Relaxed surfaces of Ga2AsSb (Pmn21)

Miller indices refer to the conventional cell with roughly a = 4.2 Å, b = 8.3 Å, c = 5.9 Å. A slab's termination, or an adsorbate's site, needn't be the most stable one. Unless it was free, the lattice is the bulk crystal's, which may come from another functional.

A (010) slab (4 As, 8 Ga and 4 Sb atoms), relaxed in r2SCAN+rVV10:
16
Lattice="4.1575 0 0 0 5.8609 0 0 0 28.7331" pbc="T T F"
Sb 0 1.255 6.845
Ga 2.079 2.568 7.673
Ga 0 5.781 9.163
As 2.079 4.388 9.26
As 0 1.423 11.137
Ga 2.079 2.808 11.176
Ga 0 0.069 13.172
Sb 2.079 4.362 13.3
Sb 0 1.432 15.433
Ga 2.079 2.999 15.561
As 2.079 4.354 17.596
Ga 0 5.739 17.557
As 0 1.457 19.473
Ga 2.079 2.85 19.57
Ga 0 5.499 21.061
Sb 2.079 4.185 21.888

A (100) slab (6 As, 12 Ga and 6 Sb atoms), relaxed in r2SCAN+rVV10:
24
Lattice="5.8609 0 0 0 8.3188 0 0 0 24.6737" pbc="T T F"
Sb 4.372 7.225 6.742
As 4.382 3.208 7.028
Ga 3.249 1.142 7.573
Ga 3.072 5.135 7.679
Ga 5.714 7.16 9.05
Sb 1.246 1.077 9.224
Ga 5.566 3.222 9.192
As 1.249 5.148 9.296
Sb 4.235 7.226 11.24
Ga 2.853 1.146 11.324
As 4.192 3.2 11.27
Ga 2.638 5.122 11.361
Ga 5.568 3.196 13.313
Ga 5.784 7.173 13.349
Sb 1.305 1.093 13.434
As 1.261 5.119 13.404
As 4.18 3.17 15.378
Sb 4.177 7.242 15.45
Ga 2.636 5.097 15.482
Ga 2.784 1.158 15.624
Ga 0.141 3.184 16.994
Ga 0.319 7.177 17.1
As 1.451 5.111 17.646
Sb 1.441 1.094 17.931

A (122) slab (10 As, 20 Ga and 10 Sb atoms), relaxed in r2SCAN+rVV10 with the first 8 atoms held:
40
Lattice="10.173 0 0 -3.3766 9.5996 0 0 0 22.8365" pbc="T T F"
Ga -0.102 6.291 11.291
Sb 4.185 1.585 11.436
As 0.797 4.008 11.447
Ga 3.286 4.065 11.392
As 7.582 6.272 11.369
Ga 6.8 8.59 11.423
Sb 4.196 8.693 11.384
Ga 6.789 1.603 11.545
Sb 4.134 1.382 6.867
Sb 0.71 3.88 6.943
As 4.065 8.486 7.07
As 7.413 6.218 7.153
Ga 6.589 1.067 7.68
Ga 3.203 3.698 7.725
Ga 6.39 8.323 7.733
Ga -0.402 6.111 7.759
Ga 3.468 0.289 9.217
Ga 3.273 7.481 9.189
Sb 0.847 0.357 9.322
Ga 6.662 5.244 9.298
As 0.792 7.525 9.32
Sb 7.628 2.785 9.353
Ga 0.085 2.891 9.351
As 4.175 5.194 9.372
Ga 6.727 5.141 13.441
As 4.236 5.167 13.396
As 7.631 2.839 13.484
Ga -0.056 2.865 13.516
Sb 0.792 7.528 13.48
Sb 0.782 0.357 13.552
Ga 3.419 7.485 13.597
Ga 3.404 0.447 13.696
Ga 3.148 3.644 14.942
Ga 6.482 1.365 15.046
Ga -0.271 5.846 15.147
Ga 6.449 8.365 15.27
As 4.17 1.597 15.739
As 0.814 3.75 15.655
Sb 7.39 5.998 15.891
Sb 3.955 8.64 15.956

A (110) slab (12 As, 24 Ga and 12 Sb atoms), relaxed in r2SCAN+rVV10 with the first 20 atoms held:
48
Lattice="9.2999 0 0 0 11.7219 0 0 0 25.5051" pbc="T T F"
Ga 2.88 0.196 10.927
Sb 7.394 1.564 10.859
Ga 2.88 6.056 10.927
Sb 7.394 7.425 10.859
As 4.581 4.497 11.777
As 4.581 10.358 11.777
Ga 0.111 2.925 11.867
Ga 0.111 8.786 11.867
Ga 6.401 5.855 12.687
Ga 6.401 11.716 12.687
As 1.931 1.567 12.777
As 1.931 7.428 12.777
Ga 3.632 3.126 13.627
Ga 3.632 8.987 13.627
Sb 8.418 4.495 13.695
Sb 8.418 10.356 13.695
Ga 1.022 0.196 14.646
Sb 5.535 1.564 14.578
Ga 1.022 6.056 14.646
Sb 5.535 7.425 14.578
Sb 8.581 2.077 7.061
As 6.765 4.012 7.829
As 6.531 10.142 7.95
Ga 4.368 11.099 8.046
Ga 1.49 2.486 8.426
Ga 2.745 9.288 8.616
Ga 8.067 0.091 8.817
As 3.711 1.575 9.001
As 3.872 7.229 8.99
Ga 8.011 5.449 9.262
Ga 5.535 3.145 9.872
Ga 5.465 8.93 9.872
Sb 0.836 10.453 9.941
Sb 1.035 4.527 9.955
As 2.711 10.368 15.445
As 2.866 4.597 15.478
Ga 7.565 2.877 15.702
Ga 7.444 8.885 15.672
Ga 4.824 11.307 16.156
As 0.053 7.448 16.492
As 0.05 1.355 16.579
Ga 4.728 5.929 16.581
Ga 1.095 3.492 16.736
Ga 2.197 8.521 16.947
Ga 8.754 5.241 17.439
Sb 6.401 4.221 17.741
Sb 6.154 9.858 17.848
Sb 4.157 7.813 18.462
